Relaxed surfaces of Sr2AlO3Cl (P4/nmm)

Miller indices refer to the conventional cell with roughly a = 3.8 Å, c = 14.4 Å. A slab's termination, or an adsorbate's site, needn't be the most stable one. Unless it was free, the lattice is the bulk crystal's, which may come from another functional.

A (001) slab (2 Al, 2 Cl, 6 O and 4 Sr atoms), relaxed in r2SCAN+rVV10:
14
Lattice="3.7811 0 0 0 3.7811 0 0 0 27.6952" pbc="T T F"
Cl 0.945 0.945 7.647
Sr 2.836 2.836 8.914
O 2.836 0.945 10.569
O 0.945 2.836 10.569
Al 0.945 0.945 10.907
Sr 2.836 2.836 12.51
O 0.945 0.945 12.707
O 2.836 2.836 14.989
Sr 0.945 0.945 15.185
Al 2.836 2.836 16.788
O 2.836 0.945 17.126
O 0.945 2.836 17.126
Sr 0.945 0.945 18.782
Cl 2.836 2.836 20.048

A (001) slab (4 Al, 4 Cl, 12 O and 8 Sr atoms), relaxed in r2SCAN+rVV10 with the first 14 atoms held:
28
Lattice="3.7811 0 0 0 3.7811 0 0 0 42.2449" pbc="T T F"
O 2.836 2.836 14.988
Sr 0.945 0.945 15.185
Al 2.836 2.836 16.787
O 2.836 0.945 17.127
O 0.945 2.836 17.127
Sr 0.945 0.945 18.782
Cl 2.836 2.836 19.995
Cl 0.945 0.945 22.25
Sr 2.836 2.836 23.463
O 2.836 0.945 25.118
O 0.945 2.836 25.118
Al 0.945 0.945 25.458
Sr 2.836 2.836 27.06
O 0.945 0.945 27.256
Cl 0.945 0.945 7.647
Sr 2.836 2.836 8.914
O 2.836 0.945 10.569
O 0.945 2.836 10.569
Al 0.945 0.945 10.907
Sr 2.836 2.836 12.51
O 0.945 0.945 12.707
O 2.836 2.836 29.538
Sr 0.945 0.945 29.735
Al 2.836 2.836 31.338
O 2.836 0.945 31.676
O 0.945 2.836 31.676
Sr 0.945 0.945 33.331
Cl 2.836 2.836 34.597
